Relaxed structures: I222 Ag2BaSnS4(001) on F-43m InSb(110)

2 cells of Ag2BaSnS4(001) on 3 of InSb(110), with [100] along [001]; the film is strained by −3.2% and −4.6% in the plane and +5.6% along its normal. The learned potential PET-MAD placed the film on the substrate, for up to three pairs of terminations. DFT then relaxed up to 6 Å on each side of the interface, with the rest of the substrate held and the rest of the film rigid, and the same atoms of each slab alone.

The strained slab of I222 Ag2BaSnS4(001) alone (24 Ag, 12 Ba, 48 S and 12 Sn atoms), relaxed in r2SCAN+rVV10:
96
Lattice="0 6.5275 0 -13.847 0 0 0 0 38.4" pbc="T T F"
S -9.757 0.359 7.033
S -2.833 0.359 7.032
S -13.788 4.093 7.033
S -6.865 4.094 7.032
Ag -8.314 2.229 7.068
Ag -1.391 2.229 7.069
Sn -8.303 5.498 8.331
Sn -1.38 5.498 8.332
Ba -11.762 2.241 8.687
Ba -4.839 2.243 8.688
S -13.835 0.223 9.86
S -6.91 0.221 9.86
S -9.679 4.248 9.876
S -2.757 4.25 9.88
Ag -8.302 2.228 10.167
Ag -1.375 2.233 10.166
Ag -11.767 5.505 11.092
Ag -4.844 5.506 11.112
S -10.336 0.939 11.395
S -3.412 0.94 11.393
S -13.186 3.532 11.392
S -6.263 3.531 11.391
Sn -11.759 2.24 12.789
Sn -4.835 2.24 12.789
Ba -8.297 5.502 12.792
Ba -1.373 5.502 12.792
S -13.171 0.948 14.211
S -6.247 0.948 14.211
S -10.346 3.533 14.21
S -3.423 3.533 14.21
Ag -11.761 5.502 14.364
Ag -4.837 5.502 14.364
Ag -8.302 2.241 15.488
Ag -1.378 2.241 15.488
S -9.707 0.273 15.641
S -2.784 0.273 15.641
S -13.81 4.203 15.644
S -6.887 4.203 15.644
Ba -11.759 2.238 17.064
Ba -4.835 2.238 17.064
Sn -8.297 5.504 17.062
Sn -1.373 5.504 17.062
S -13.808 0.269 18.482
S -6.885 0.269 18.482
S -9.709 4.211 18.484
S -2.785 4.211 18.484
Ag -8.299 2.239 18.636
Ag -1.375 2.239 18.636
Ag -11.763 5.505 19.76
Ag -4.84 5.505 19.76
S -10.349 0.939 19.916
S -3.425 0.939 19.916
S -13.169 3.536 19.913
S -6.245 3.536 19.913
Sn -11.759 2.24 21.334
Sn -4.835 2.24 21.334
Ba -8.297 5.502 21.337
Ba -1.373 5.502 21.337
S -13.171 0.948 22.756
S -6.247 0.948 22.756
S -10.346 3.533 22.755
S -3.423 3.533 22.755
Ag -11.761 5.502 22.908
Ag -4.837 5.502 22.908
Ag -8.302 2.241 24.032
Ag -1.378 2.241 24.032
S -9.707 0.273 24.186
S -2.784 0.273 24.186
S -13.81 4.203 24.188
S -6.887 4.203 24.188
Ba -11.759 2.238 25.609
Ba -4.835 2.238 25.609
Sn -8.297 5.504 25.606
Sn -1.373 5.504 25.606
S -13.796 0.275 27.002
S -6.872 0.275 27.002
S -9.724 4.212 27.004
S -2.8 4.212 27.004
Ag -8.304 2.24 27.291
Ag -1.381 2.24 27.291
Ag -11.767 5.512 28.238
Ag -4.844 5.512 28.238
S -10.377 0.993 28.533
S -3.453 0.993 28.533
S -13.143 3.491 28.522
S -6.22 3.491 28.522
Ba -8.295 5.506 29.702
Ba -1.372 5.506 29.702
Sn -11.761 2.246 30.067
Sn -4.837 2.246 30.067
Ag -11.766 5.514 31.328
Ag -4.843 5.514 31.328
S -13.211 0.855 31.368
S -6.288 0.855 31.368
S -10.319 3.649 31.363
S -3.395 3.649 31.363
